Relaxed surfaces of Cu2MgSiSe3Te (Pmn21)

Miller indices refer to the conventional cell with roughly a = 8.2 Å, b = 7.0 Å, c = 6.6 Å. A slab's termination, or an adsorbate's site, needn't be the most stable one. Unless it was free, the lattice is the bulk crystal's, which may come from another functional.

A (010) slab (8 Cu, 4 Mg, 12 Se, 4 Si and 4 Te atoms), relaxed in r2SCAN:
32
Lattice="6.7033 0 0 0 8.1298 0 0 0 25.8321" pbc="T T F"
Se 0.9 1.858 7.118
Se 0.9 6.272 7.118
Te 4.391 0 7.88
Cu 3.069 2.12 7.904
Cu 3.069 6.01 7.904
Si 0.196 0 8.28
Mg 0.165 4.065 8.287
Se 4.222 4.065 8.522
Se 0.789 0 10.517
Mg 3.409 0 10.538
Si 3.548 4.065 10.728
Te 1.042 4.065 10.892
Cu 6.693 1.914 11.759
Se 4.29 2.172 11.817
Se 4.29 5.958 11.817
Cu 6.693 6.216 11.759
Se 0.938 1.893 14.015
Se 0.938 6.237 14.015
Cu 3.341 2.151 14.073
Cu 3.341 5.979 14.073
Te 4.394 0 14.94
Si 0.196 0 15.104
Mg 0.057 4.065 15.294
Se 4.141 4.065 15.315
Se 0.871 0 17.31
Mg 3.516 0 17.545
Si 3.548 4.065 17.553
Cu 6.421 1.945 17.928
Cu 6.421 6.185 17.928
Te 1.039 4.065 17.952
Se 4.252 2.207 18.714
Se 4.252 5.923 18.714

A (110) slab (8 Cu, 4 Mg, 12 Se, 4 Si and 4 Te atoms), relaxed in r2SCAN:
32
Lattice="6.7033 0 0 0 10.6266 0 0 0 24.0799" pbc="T T F"
Se 4.164 0.421 7.285
Se 1.05 8.239 7.846
Cu 3.22 9.104 8.179
Mg 6.255 10.216 8.43
Se 4.2 3.858 8.581
Te 1.024 1.873 8.862
Si 3.542 1.749 9.044
Cu 6.388 3.938 9.304
Te 4.476 7.436 9.579
Si 0.285 7.585 9.889
Cu 3.481 5.186 10.41
Se 1.062 5.485 10.371
Cu 0 0.854 10.996
Se 4.283 0.992 11.133
Se 0.823 9.181 11.476
Mg 3.423 9.181 11.491
Mg 0.072 4.556 12.589
Se 4.175 4.556 12.604
Se 0.931 2.117 12.947
Cu 3.351 2.256 13.084
Se 4.413 8.251 13.709
Cu 0.13 8.55 13.67
Si 3.636 6.152 14.191
Te 1.125 6.301 14.501
Cu 3.036 9.798 14.776
Si 0.191 1.361 15.036
Te 4.375 1.237 15.218
Se 0.849 9.879 15.499
Mg 2.903 3.521 15.65
Cu 6.572 4.632 15.901
Se 4.402 5.498 16.234
Se 0.813 2.689 16.795
